Relaxed structures from a DFT study of NH2NH adsorbed on Ir(111) precovered with 1.9 acac per nm²

They can include metastable forms and reference structures, such as a clean host or a free molecule. Learned potentials proposed many of the starting structures, and made any amorphous part.

A slab (C15H24Ir150N2O6), relaxed in rev-vdW-DF2 with the first 100 atoms held:
197
Lattice="13.643 0 0 -6.8215 11.8152 0 0 0 30" pbc="T T F"
Ir 1.364 0.788 6
Ir 4.093 0.788 6
Ir 6.821 0.788 6
Ir 9.55 0.788 6
Ir 12.279 0.788 6
Ir 0 3.151 6
Ir 2.729 3.151 6
Ir 5.457 3.151 6
Ir 8.186 3.151 6
Ir 10.914 3.151 6
Ir -1.364 5.514 6
Ir 1.364 5.514 6
Ir 4.093 5.514 6
Ir 6.822 5.514 6
Ir 9.55 5.514 6
Ir -2.729 7.877 6
Ir 0 7.877 6
Ir 2.729 7.877 6
Ir 5.457 7.877 6
Ir 8.186 7.877 6
Ir -4.093 10.24 6
Ir -1.364 10.24 6
Ir 1.364 10.24 6
Ir 4.093 10.24 6
Ir 6.822 10.24 6
Ir 0 0 8.228
Ir 2.729 0 8.228
Ir 5.457 0 8.228
Ir 8.186 0 8.228
Ir 10.914 0 8.228
Ir -1.364 2.363 8.228
Ir 1.364 2.363 8.228
Ir 4.093 2.363 8.228
Ir 6.822 2.363 8.228
Ir 9.55 2.363 8.228
Ir -2.729 4.726 8.228
Ir 0 4.726 8.228
Ir 2.729 4.726 8.228
Ir 5.457 4.726 8.228
Ir 8.186 4.726 8.228
Ir -4.093 7.089 8.228
Ir -1.364 7.089 8.228
Ir 1.364 7.089 8.228
Ir 4.093 7.089 8.228
Ir 6.821 7.089 8.228
Ir -5.457 9.452 8.228
Ir -2.729 9.452 8.228
Ir 0 9.452 8.228
Ir 2.729 9.452 8.228
Ir 5.457 9.452 8.228
Ir 0 1.575 10.456
Ir 2.729 1.575 10.456
Ir 5.457 1.575 10.456
Ir 8.186 1.575 10.456
Ir 10.914 1.575 10.456
Ir -1.364 3.938 10.456
Ir 1.364 3.938 10.456
Ir 4.093 3.938 10.456
Ir 6.822 3.938 10.456
Ir 9.55 3.938 10.456
Ir -2.729 6.301 10.456
Ir 0 6.301 10.456
Ir 2.729 6.301 10.456
Ir 5.457 6.301 10.456
Ir 8.186 6.301 10.456
Ir -4.093 8.665 10.456
Ir -1.364 8.665 10.456
Ir 1.364 8.665 10.456
Ir 4.093 8.665 10.456
Ir 6.821 8.665 10.456
Ir -5.457 11.027 10.456
Ir -2.729 11.027 10.456
Ir 0 11.027 10.456
Ir 2.729 11.027 10.456
Ir 5.457 11.027 10.456
Ir 1.364 0.788 12.684
Ir 4.093 0.788 12.684
Ir 6.821 0.788 12.684
Ir 9.55 0.788 12.684
Ir 12.279 0.788 12.684
Ir 0 3.151 12.684
Ir 2.729 3.151 12.684
Ir 5.457 3.151 12.684
Ir 8.186 3.151 12.684
Ir 10.914 3.151 12.684
Ir -1.364 5.514 12.684
Ir 1.364 5.514 12.684
Ir 4.093 5.514 12.684
Ir 6.822 5.514 12.684
Ir 9.55 5.514 12.684
Ir -2.729 7.877 12.684
Ir 0 7.877 12.684
Ir 2.729 7.877 12.684
Ir 5.457 7.877 12.684
Ir 8.186 7.877 12.684
Ir -4.093 10.24 12.684
Ir -1.364 10.24 12.684
Ir 1.364 10.24 12.684
Ir 4.093 10.24 12.684
Ir 6.822 10.24 12.684
Ir -1.361 2.362 14.884
Ir 1.369 2.365 14.901
Ir 4.103 2.359 14.899
Ir 6.819 2.357 14.899
Ir 9.537 2.359 14.888
Ir -2.707 4.714 14.926
Ir 0.012 4.726 14.894
Ir 2.729 4.732 14.919
Ir 5.475 4.735 14.935
Ir 8.176 4.728 14.934
Ir -1.361 7.089 14.879
Ir 1.381 7.098 14.917
Ir 4.093 7.101 14.904
Ir 6.816 7.085 14.943
Ir 9.539 7.083 14.914
Ir -2.739 9.444 14.888
Ir 2.727 9.447 14.915
Ir 5.464 9.444 14.932
Ir 8.176 9.445 14.907
Ir 0.009 9.458 14.944
Ir -4.111 11.804 14.901
Ir -1.359 11.814 14.899
Ir 1.351 11.811 14.912
Ir 4.1 11.808 14.874
Ir 0.018 0.009 14.962
Ir 4.088 3.906 17.049
Ir -2.727 11.029 17.037
Ir 10.87 1.547 17.06
Ir 2.749 1.574 17.065
Ir 6.848 3.94 17.113
Ir 9.59 3.932 17.051
Ir 1.419 3.972 17.111
Ir -2.692 6.303 17.074
Ir -0.008 6.316 17.068
Ir 5.453 6.281 17.1
Ir 8.228 6.3 17.12
Ir -1.393 8.64 17.062
Ir 1.336 8.639 17.129
Ir 6.822 8.662 17.147
Ir 0.011 11.021 17.127
Ir 5.439 11.046 17.077
Ir -5.437 11.067 17.137
Ir 2.748 11.064 17.063
Ir -0.045 1.576 17.151
Ir 5.433 1.561 17.15
Ir 8.191 1.59 17.19
Ir -1.384 3.933 17.153
Ir 2.768 6.302 17.192
Ir -4.077 8.693 17.183
Ir 4.076 8.722 17.158
N -0.47 2.892 18.741
C 7.447 2.191 19.125
N 0.749 3.58 19.116
O 7.272 3.556 19.052
O 4.961 6.174 19.065
C 3.668 6.662 19.128
C -4.795 9.274 19.13
O -4.976 10.639 19.085
C 6.021 1.561 19.196
O 8.032 6.303 19.199
C 3.779 8.217 19.205
C 7.423 8.613 19.197
O 1.458 8.802 19.231
O -0.265 11.043 19.233
H -1.018 2.583 19.554
H 1.382 2.951 19.63
H 0.543 4.439 19.644
C 5.996 0.224 19.771
H 5.378 2.251 19.765
C 7.496 7.277 19.792
H 4.677 8.479 19.786
C 2.601 8.867 19.764
H 6.78 9.283 19.792
H -2.837 9.377 20.018
H 9.354 2.359 20.108
H 2.975 4.904 20.148
C -3.805 8.899 20.222
H 8.591 0.754 20.295
C 8.4 1.836 20.258
C 2.925 5.995 20.279
H 1.876 6.324 20.325
H -3.643 7.812 20.268
H 4.21 0.079 20.896
H 3.417 10.453 20.914
C 2.707 9.62 21.057
C -1.525 11.807 21.076
H 7.966 2.167 21.222
H 3.42 6.242 21.238
C 7.064 7.039 21.207
H -4.178 9.258 21.202
H 7.067 5.964 21.424
H 6.058 7.452 21.364
H 1.73 10.018 21.355
H -1.311 10.803 21.462
H 5.572 0.762 21.812
H 3.121 8.976 21.849
H 7.749 7.566 21.893

A slab (C15H24Ir150N2O6), relaxed in rev-vdW-DF2 with the first 100 atoms held:
197
Lattice="13.643 0 0 -6.8215 11.8152 0 0 0 30" pbc="T T F"
Ir 1.364 0.788 6
Ir 4.093 0.788 6
Ir 6.821 0.788 6
Ir 9.55 0.788 6
Ir 12.279 0.788 6
Ir 0 3.151 6
Ir 2.729 3.151 6
Ir 5.457 3.151 6
Ir 8.186 3.151 6
Ir 10.914 3.151 6
Ir -1.364 5.514 6
Ir 1.364 5.514 6
Ir 4.093 5.514 6
Ir 6.822 5.514 6
Ir 9.55 5.514 6
Ir -2.729 7.877 6
Ir 0 7.877 6
Ir 2.729 7.877 6
Ir 5.457 7.877 6
Ir 8.186 7.877 6
Ir -4.093 10.24 6
Ir -1.364 10.24 6
Ir 1.364 10.24 6
Ir 4.093 10.24 6
Ir 6.822 10.24 6
Ir 0 0 8.228
Ir 2.729 0 8.228
Ir 5.457 0 8.228
Ir 8.186 0 8.228
Ir 10.914 0 8.228
Ir -1.364 2.363 8.228
Ir 1.364 2.363 8.228
Ir 4.093 2.363 8.228
Ir 6.822 2.363 8.228
Ir 9.55 2.363 8.228
Ir -2.729 4.726 8.228
Ir 0 4.726 8.228
Ir 2.729 4.726 8.228
Ir 5.457 4.726 8.228
Ir 8.186 4.726 8.228
Ir -4.093 7.089 8.228
Ir -1.364 7.089 8.228
Ir 1.364 7.089 8.228
Ir 4.093 7.089 8.228
Ir 6.821 7.089 8.228
Ir -5.457 9.452 8.228
Ir -2.729 9.452 8.228
Ir 0 9.452 8.228
Ir 2.729 9.452 8.228
Ir 5.457 9.452 8.228
Ir 0 1.575 10.456
Ir 2.729 1.575 10.456
Ir 5.457 1.575 10.456
Ir 8.186 1.575 10.456
Ir 10.914 1.575 10.456
Ir -1.364 3.938 10.456
Ir 1.364 3.938 10.456
Ir 4.093 3.938 10.456
Ir 6.822 3.938 10.456
Ir 9.55 3.938 10.456
Ir -2.729 6.301 10.456
Ir 0 6.301 10.456
Ir 2.729 6.301 10.456
Ir 5.457 6.301 10.456
Ir 8.186 6.301 10.456
Ir -4.093 8.665 10.456
Ir -1.364 8.665 10.456
Ir 1.364 8.665 10.456
Ir 4.093 8.665 10.456
Ir 6.821 8.665 10.456
Ir -5.457 11.027 10.456
Ir -2.729 11.027 10.456
Ir 0 11.027 10.456
Ir 2.729 11.027 10.456
Ir 5.457 11.027 10.456
Ir 1.364 0.788 12.684
Ir 4.093 0.788 12.684
Ir 6.821 0.788 12.684
Ir 9.55 0.788 12.684
Ir 12.279 0.788 12.684
Ir 0 3.151 12.684
Ir 2.729 3.151 12.684
Ir 5.457 3.151 12.684
Ir 8.186 3.151 12.684
Ir 10.914 3.151 12.684
Ir -1.364 5.514 12.684
Ir 1.364 5.514 12.684
Ir 4.093 5.514 12.684
Ir 6.822 5.514 12.684
Ir 9.55 5.514 12.684
Ir -2.729 7.877 12.684
Ir 0 7.877 12.684
Ir 2.729 7.877 12.684
Ir 5.457 7.877 12.684
Ir 8.186 7.877 12.684
Ir -4.093 10.24 12.684
Ir -1.364 10.24 12.684
Ir 1.364 10.24 12.684
Ir 4.093 10.24 12.684
Ir 6.822 10.24 12.684
Ir -1.36 2.361 14.877
Ir 1.366 2.367 14.89
Ir 4.106 2.356 14.907
Ir 6.816 2.35 14.897
Ir 9.537 2.357 14.884
Ir -2.706 4.715 14.93
Ir 0.007 4.73 14.896
Ir 2.72 4.737 14.917
Ir 5.461 4.745 14.908
Ir 8.191 4.736 14.912
Ir -1.361 7.093 14.89
Ir 1.379 7.107 14.923
Ir 4.089 7.104 14.901
Ir 6.817 7.084 14.94
Ir 9.541 7.081 14.916
Ir -2.739 9.441 14.883
Ir 5.463 9.441 14.933
Ir 8.177 9.442 14.907
Ir 0.011 9.455 14.94
Ir 2.728 9.463 14.948
Ir -4.108 11.8 14.909
Ir -1.359 11.813 14.899
Ir 1.357 11.811 14.908
Ir 4.087 11.796 14.904
Ir 0.02 0.007 14.955
Ir 10.898 1.576 17.034
Ir 4.09 3.92 17.046
Ir -2.721 11.022 17.038
Ir -0.035 1.578 17.142
Ir 2.74 1.579 17.053
Ir 5.444 1.607 17.119
Ir 6.85 3.909 17.059
Ir 9.556 3.919 17.069
Ir 1.417 3.973 17.11
Ir -2.698 6.299 17.08
Ir -0.01 6.318 17.072
Ir 5.467 6.255 17.101
Ir 8.22 6.277 17.123
Ir -1.394 8.649 17.073
Ir 1.33 8.648 17.136
Ir 6.824 8.651 17.147
Ir -0.042 11.04 17.149
Ir 5.469 11.036 17.072
Ir -5.435 11.067 17.141
Ir 2.767 11.06 17.114
Ir 8.202 1.574 17.184
Ir -1.391 3.934 17.16
Ir 2.773 6.297 17.194
Ir -4.079 8.686 17.181
Ir 4.09 8.693 17.153
N -0.465 2.884 18.74
C 8.342 0.651 19.127
N 0.754 3.572 19.115
O 4.981 6.164 19.068
C 3.684 6.636 19.128
C -4.8 9.264 19.128
O -4.987 10.629 19.083
O 2.598 11.6 19.073
O 5.33 1.439 19.227
O 8.013 6.276 19.218
C 3.775 8.203 19.197
C 7.421 8.597 19.195
O 1.449 8.751 19.248
C 0.228 11.586 19.195
H -1.005 2.563 19.553
H 1.39 2.943 19.627
H 0.548 4.428 19.648
C 5.92 0.475 19.79
C 7.495 7.265 19.803
H 4.666 8.468 19.788
C 2.577 8.765 19.813
H 6.777 9.267 19.789
H 0.459 10.674 19.764
H -2.847 9.385 20.012
H 9.468 2.226 20.071
H 3.01 4.857 20.118
C 8.535 1.67 20.241
C -3.809 8.899 20.224
H 7.707 2.393 20.276
C 2.948 5.944 20.27
H 1.895 6.26 20.326
H -3.638 7.814 20.274
C 5.462 0.111 21.169
H 8.609 1.149 21.215
H 3.443 6.176 21.233
C 7.069 7.061 21.226
H -4.183 9.262 21.201
C 2.649 9.304 21.208
H 3.22 10.246 21.166
H -1.562 10.845 21.214
H 6.031 7.401 21.349
H 4.56 0.67 21.444
H 7.146 6.002 21.5
H 1.646 9.509 21.604
H 6.268 0.317 21.893
H 7.698 7.673 21.893
H 3.188 8.61 21.871

A slab (C15H24Ir150N2O6), relaxed in rev-vdW-DF2 with the first 100 atoms held:
197
Lattice="13.643 0 0 -6.8215 11.8152 0 0 0 30" pbc="T T F"
Ir 1.364 0.788 6
Ir 4.093 0.788 6
Ir 6.821 0.788 6
Ir 9.55 0.788 6
Ir 12.279 0.788 6
Ir 0 3.151 6
Ir 2.729 3.151 6
Ir 5.457 3.151 6
Ir 8.186 3.151 6
Ir 10.914 3.151 6
Ir -1.364 5.514 6
Ir 1.364 5.514 6
Ir 4.093 5.514 6
Ir 6.822 5.514 6
Ir 9.55 5.514 6
Ir -2.729 7.877 6
Ir 0 7.877 6
Ir 2.729 7.877 6
Ir 5.457 7.877 6
Ir 8.186 7.877 6
Ir -4.093 10.24 6
Ir -1.364 10.24 6
Ir 1.364 10.24 6
Ir 4.093 10.24 6
Ir 6.822 10.24 6
Ir 0 0 8.228
Ir 2.729 0 8.228
Ir 5.457 0 8.228
Ir 8.186 0 8.228
Ir 10.914 0 8.228
Ir -1.364 2.363 8.228
Ir 1.364 2.363 8.228
Ir 4.093 2.363 8.228
Ir 6.822 2.363 8.228
Ir 9.55 2.363 8.228
Ir -2.729 4.726 8.228
Ir 0 4.726 8.228
Ir 2.729 4.726 8.228
Ir 5.457 4.726 8.228
Ir 8.186 4.726 8.228
Ir -4.093 7.089 8.228
Ir -1.364 7.089 8.228
Ir 1.364 7.089 8.228
Ir 4.093 7.089 8.228
Ir 6.821 7.089 8.228
Ir -5.457 9.452 8.228
Ir -2.729 9.452 8.228
Ir 0 9.452 8.228
Ir 2.729 9.452 8.228
Ir 5.457 9.452 8.228
Ir 0 1.575 10.456
Ir 2.729 1.575 10.456
Ir 5.457 1.575 10.456
Ir 8.186 1.575 10.456
Ir 10.914 1.575 10.456
Ir -1.364 3.938 10.456
Ir 1.364 3.938 10.456
Ir 4.093 3.938 10.456
Ir 6.822 3.938 10.456
Ir 9.55 3.938 10.456
Ir -2.729 6.301 10.456
Ir 0 6.301 10.456
Ir 2.729 6.301 10.456
Ir 5.457 6.301 10.456
Ir 8.186 6.301 10.456
Ir -4.093 8.665 10.456
Ir -1.364 8.665 10.456
Ir 1.364 8.665 10.456
Ir 4.093 8.665 10.456
Ir 6.821 8.665 10.456
Ir -5.457 11.027 10.456
Ir -2.729 11.027 10.456
Ir 0 11.027 10.456
Ir 2.729 11.027 10.456
Ir 5.457 11.027 10.456
Ir 1.364 0.788 12.684
Ir 4.093 0.788 12.684
Ir 6.821 0.788 12.684
Ir 9.55 0.788 12.684
Ir 12.279 0.788 12.684
Ir 0 3.151 12.684
Ir 2.729 3.151 12.684
Ir 5.457 3.151 12.684
Ir 8.186 3.151 12.684
Ir 10.914 3.151 12.684
Ir -1.364 5.514 12.684
Ir 1.364 5.514 12.684
Ir 4.093 5.514 12.684
Ir 6.822 5.514 12.684
Ir 9.55 5.514 12.684
Ir -2.729 7.877 12.684
Ir 0 7.877 12.684
Ir 2.729 7.877 12.684
Ir 5.457 7.877 12.684
Ir 8.186 7.877 12.684
Ir -4.093 10.24 12.684
Ir -1.364 10.24 12.684
Ir 1.364 10.24 12.684
Ir 4.093 10.24 12.684
Ir 6.822 10.24 12.684
Ir 5.462 0.008 14.891
Ir 1.363 2.36 14.888
Ir 4.099 2.364 14.881
Ir 6.836 2.374 14.887
Ir 9.564 2.365 14.939
Ir 12.266 2.36 14.935
Ir -0.016 4.725 14.913
Ir 2.732 4.729 14.878
Ir 5.472 4.74 14.909
Ir 8.185 4.738 14.905
Ir 10.904 4.717 14.945
Ir -4.088 7.08 14.933
Ir -1.375 7.072 14.898
Ir 1.353 7.083 14.889
Ir 4.102 7.096 14.944
Ir 6.822 7.087 14.918
Ir -5.449 9.449 14.878
Ir 5.446 9.449 14.914
Ir -0.013 9.454 14.913
Ir 2.732 9.452 14.9
Ir -4.074 11.807 14.915
Ir 1.358 11.799 14.931
Ir 4.088 11.807 14.903
Ir 6.814 11.809 14.894
Ir -2.717 9.462 14.952
Ir 1.382 8.65 17.038
Ir 8.164 1.549 17.052
Ir 0.063 1.572 17.053
Ir 2.743 1.589 17.07
Ir 5.456 1.624 17.056
Ir 10.943 1.575 17.107
Ir -1.318 3.926 17.119
Ir 1.401 3.933 17.073
Ir 4.087 3.924 17.068
Ir 9.535 3.909 17.106
Ir 2.699 6.274 17.06
Ir 5.428 6.273 17.124
Ir -1.349 8.645 17.09
Ir -4.119 8.677 17.079
Ir 4.107 8.656 17.128
Ir 6.852 8.712 17.065
Ir -5.454 11.027 17.076
Ir -0.022 11.035 17.145
Ir 6.842 3.921 17.188
Ir -2.731 6.285 17.151
Ir 0.019 6.322 17.191
Ir 8.167 6.348 17.159
Ir -2.73 11.04 17.195
Ir 2.719 11.006 17.15
Ir 5.477 11.04 17.192
O 11.359 1.196 19.047
O 9.022 3.775 19.064
C 7.732 4.272 19.126
C -0.713 6.904 19.133
O -0.936 8.273 19.078
C 4.734 11.652 19.126
O -1.501 3.921 19.199
C 7.857 5.828 19.202
C -2.126 6.227 19.2
O 5.544 6.436 19.221
O 3.857 8.673 19.228
N -2.138 10.988 19.159
N -0.677 10.966 19.165
C 3.307 11.001 19.198
H -2.407 10.066 19.534
H -0.347 10.079 19.583
H -0.337 11.789 19.674
C -2.035 4.89 19.797
H 8.755 6.079 19.787
C 6.681 6.478 19.767
H -2.778 6.883 19.801
C 3.33 9.672 19.792
H 2.67 11.687 19.782
H 1.232 7.074 20.036
H 13.471 0.02 20.093
H 6.969 2.515 20.102
C 0.278 6.568 20.237
C 6.959 3.604 20.254
H 5.914 3.941 20.288
H 0.474 5.488 20.294
H 5.891 10.234 20.304
C 5.696 11.314 20.255
H 7.483 8.043 20.953
C 6.782 7.2 21.076
H 1.669 9.611 21.128
H 7.449 3.824 21.223
C -2.466 4.652 21.211
H -0.114 6.921 21.212
C 2.76 9.452 21.163
H 5.271 11.657 21.218
H 10.115 4.92 21.313
H 5.802 7.581 21.386
H 11.316 3.597 21.475
H 2.957 8.43 21.509
H -1.893 5.3 21.894
H 7.202 6.541 21.852
H 3.168 10.188 21.872

A slab (C15H24Ir150N2O6), relaxed in rev-vdW-DF2 with the first 100 atoms held:
197
Lattice="13.643 0 0 -6.8215 11.8152 0 0 0 30" pbc="T T F"
Ir 1.364 0.788 6
Ir 4.093 0.788 6
Ir 6.821 0.788 6
Ir 9.55 0.788 6
Ir 12.279 0.788 6
Ir 0 3.151 6
Ir 2.729 3.151 6
Ir 5.457 3.151 6
Ir 8.186 3.151 6
Ir 10.914 3.151 6
Ir -1.364 5.514 6
Ir 1.364 5.514 6
Ir 4.093 5.514 6
Ir 6.822 5.514 6
Ir 9.55 5.514 6
Ir -2.729 7.877 6
Ir 0 7.877 6
Ir 2.729 7.877 6
Ir 5.457 7.877 6
Ir 8.186 7.877 6
Ir -4.093 10.24 6
Ir -1.364 10.24 6
Ir 1.364 10.24 6
Ir 4.093 10.24 6
Ir 6.822 10.24 6
Ir 0 0 8.228
Ir 2.729 0 8.228
Ir 5.457 0 8.228
Ir 8.186 0 8.228
Ir 10.914 0 8.228
Ir -1.364 2.363 8.228
Ir 1.364 2.363 8.228
Ir 4.093 2.363 8.228
Ir 6.822 2.363 8.228
Ir 9.55 2.363 8.228
Ir -2.729 4.726 8.228
Ir 0 4.726 8.228
Ir 2.729 4.726 8.228
Ir 5.457 4.726 8.228
Ir 8.186 4.726 8.228
Ir -4.093 7.089 8.228
Ir -1.364 7.089 8.228
Ir 1.364 7.089 8.228
Ir 4.093 7.089 8.228
Ir 6.821 7.089 8.228
Ir -5.457 9.452 8.228
Ir -2.729 9.452 8.228
Ir 0 9.452 8.228
Ir 2.729 9.452 8.228
Ir 5.457 9.452 8.228
Ir 0 1.575 10.456
Ir 2.729 1.575 10.456
Ir 5.457 1.575 10.456
Ir 8.186 1.575 10.456
Ir 10.914 1.575 10.456
Ir -1.364 3.938 10.456
Ir 1.364 3.938 10.456
Ir 4.093 3.938 10.456
Ir 6.822 3.938 10.456
Ir 9.55 3.938 10.456
Ir -2.729 6.301 10.456
Ir 0 6.301 10.456
Ir 2.729 6.301 10.456
Ir 5.457 6.301 10.456
Ir 8.186 6.301 10.456
Ir -4.093 8.665 10.456
Ir -1.364 8.665 10.456
Ir 1.364 8.665 10.456
Ir 4.093 8.665 10.456
Ir 6.821 8.665 10.456
Ir -5.457 11.027 10.456
Ir -2.729 11.027 10.456
Ir 0 11.027 10.456
Ir 2.729 11.027 10.456
Ir 5.457 11.027 10.456
Ir 1.364 0.788 12.684
Ir 4.093 0.788 12.684
Ir 6.821 0.788 12.684
Ir 9.55 0.788 12.684
Ir 12.279 0.788 12.684
Ir 0 3.151 12.684
Ir 2.729 3.151 12.684
Ir 5.457 3.151 12.684
Ir 8.186 3.151 12.684
Ir 10.914 3.151 12.684
Ir -1.364 5.514 12.684
Ir 1.364 5.514 12.684
Ir 4.093 5.514 12.684
Ir 6.822 5.514 12.684
Ir 9.55 5.514 12.684
Ir -2.729 7.877 12.684
Ir 0 7.877 12.684
Ir 2.729 7.877 12.684
Ir 5.457 7.877 12.684
Ir 8.186 7.877 12.684
Ir -4.093 10.24 12.684
Ir -1.364 10.24 12.684
Ir 1.364 10.24 12.684
Ir 4.093 10.24 12.684
Ir 6.822 10.24 12.684
Ir 1.355 2.352 14.887
Ir 4.096 2.391 14.928
Ir 6.827 2.366 14.892
Ir 9.559 2.357 14.899
Ir 12.277 2.356 14.898
Ir -2.712 4.732 14.936
Ir -0.012 4.729 14.933
Ir 2.729 4.728 14.884
Ir 5.465 4.731 14.894
Ir 8.196 4.741 14.894
Ir -4.092 7.101 14.905
Ir -1.368 7.084 14.944
Ir 1.368 7.082 14.947
Ir 4.097 7.091 14.887
Ir 6.831 7.095 14.934
Ir -2.723 9.442 14.931
Ir -0.006 9.438 14.905
Ir 2.719 9.444 14.888
Ir 8.187 9.447 14.917
Ir 5.468 9.459 14.946
Ir -4.084 11.813 14.878
Ir -1.35 11.806 14.931
Ir 1.346 11.803 14.9
Ir 4.098 11.814 14.898
Ir 6.809 11.811 14.913
Ir 1.37 3.902 17.037
Ir 2.728 11.032 17.036
Ir 2.733 1.566 17.075
Ir 5.452 1.604 17.08
Ir 8.178 1.589 17.069
Ir 10.89 1.561 17.145
Ir -1.345 3.938 17.109
Ir 6.851 3.92 17.075
Ir 9.525 3.907 17.051
Ir -2.734 6.274 17.103
Ir 0.033 6.294 17.121
Ir 2.737 6.282 17.133
Ir 5.507 6.315 17.094
Ir -1.366 8.668 17.148
Ir 4.065 8.675 17.056
Ir 6.803 8.655 17.124
Ir 5.469 11.021 17.133
Ir -5.427 11.077 17.067
Ir -2.736 11.052 17.075
Ir 0.014 11.072 17.148
Ir 0.008 1.58 17.188
Ir 4.072 3.918 17.167
Ir 8.225 6.282 17.193
Ir -4.105 8.72 17.155
Ir 1.38 8.697 17.171
N 3.641 5.261 18.747
O -0.903 3.553 19.048
C -0.74 2.186 19.123
N 4.864 5.956 19.11
O -3.226 6.163 19.063
C 9.123 6.65 19.128
C 0.668 9.268 19.124
O 0.494 10.634 19.084
C 11.473 1.57 19.192
O -0.156 6.304 19.204
C -4.405 8.204 19.207
C -0.762 8.615 19.197
O 6.915 8.777 19.241
O 5.175 11.049 19.243
H 3.097 4.96 19.566
H 5.502 5.335 19.626
H 4.665 6.825 19.626
C 11.426 0.234 19.767
H 10.829 2.267 19.753
C -0.694 7.28 19.794
H -3.504 8.466 19.782
C 8.069 8.87 19.755
H -1.398 9.29 19.794
H 2.626 9.361 20.012
H 1.179 2.312 20.096
H 8.322 4.896 20.103
C 1.655 8.892 20.222
H 0.375 0.735 20.299
C 0.21 1.82 20.254
C 8.385 5.979 20.28
H 1.798 7.802 20.273
H 7.372 6.391 20.399
H 9.608 0.108 20.841
H -4.734 10.493 20.836
C -5.451 9.673 21.016
C 10.689 0.011 21.052
H -0.213 2.168 21.216
H 8.942 6.147 21.222
C -1.132 7.047 21.208
H 1.286 9.259 21.199
H 7.221 10.092 21.306
H -1.127 5.973 21.431
H -2.142 7.454 21.355
H 4.063 10.823 21.449
H 10.948 0.782 21.793
H -5.037 9.057 21.83
H -0.458 7.584 21.896
